Relaxed structures: P63/mmc Ti3Al(0001) on R-3c AlF3(10-11)

3 cells of Ti3Al(0001) on 4 of AlF3(10-11), with [01-10] along [1-210]; the film is strained by +1.8% and −3.5% in the plane and +0.5% along its normal. The learned potential PET-MAD placed the film on the substrate, for up to three pairs of terminations. DFT then relaxed up to 6 Å on each side of the interface, with the rest of the substrate held and the rest of the film rigid, and the same atoms of each slab alone.

The strained slab of P63/mmc Ti3Al(0001) alone (15 Al and 45 Ti atoms), relaxed in r2SCAN+rVV10:
60
Lattice="-9.5902 0 0 4.7951 -8.7683 0 0 0 22.4" pbc="T T F"
Al -0.194 -7.134 6.521
Al -4.99 -4.211 6.521
Al -0.194 -1.288 6.521
Ti 2.15 -8.684 6.593
Ti -2.648 -8.504 6.609
Ti -2.645 -5.761 6.593
Ti 2.147 -5.581 6.609
Ti -7.44 -2.838 6.593
Ti -2.648 -2.659 6.609
Ti -5.039 -7.141 6.673
Ti -0.244 -4.218 6.673
Ti -5.039 -1.295 6.673
Ti 1.494 -7.126 8.835
Ti -3.301 -4.203 8.835
Ti -8.096 -1.28 8.835
Ti 3.862 -8.654 8.851
Ti -0.932 -8.522 8.859
Al -3.382 -7.127 8.895
Ti -0.933 -5.731 8.851
Ti -5.727 -5.599 8.859
Al 1.413 -4.204 8.895
Ti -5.728 -2.808 8.851
Ti -0.932 -2.677 8.859
Al -3.382 -1.282 8.895
Ti 2.168 -8.645 11.199
Ti -2.634 -8.538 11.2
Ti -5.018 -7.126 11.199
Al -0.185 -7.13 11.199
Ti -2.627 -5.722 11.199
Ti 2.161 -5.615 11.2
Al -4.98 -4.207 11.199
Ti -0.223 -4.203 11.199
Ti -7.423 -2.799 11.199
Ti -2.634 -2.692 11.2
Ti -5.018 -1.281 11.199
Al -0.184 -1.285 11.199
Ti 3.86 -8.642 13.54
Ti -0.937 -8.544 13.541
Al -3.384 -7.13 13.493
Ti -0.935 -5.719 13.54
Ti -5.732 -5.621 13.541
Al 1.411 -4.208 13.493
Ti -5.73 -2.796 13.54
Ti -0.937 -2.698 13.541
Al -3.384 -1.285 13.493
Ti 1.477 -7.133 13.557
Ti -3.318 -4.21 13.557
Ti -8.113 -1.287 13.557
Ti 2.125 -8.694 15.787
Ti -2.668 -8.495 15.789
Ti -4.973 -7.132 15.768
Ti -2.67 -5.771 15.787
Ti 2.127 -5.572 15.789
Ti -0.177 -4.209 15.768
Ti -7.465 -2.848 15.787
Ti -2.668 -2.65 15.789
Ti -4.973 -1.286 15.768
Al -0.208 -7.132 15.881
Al -5.003 -4.21 15.881
Al -0.208 -1.287 15.881
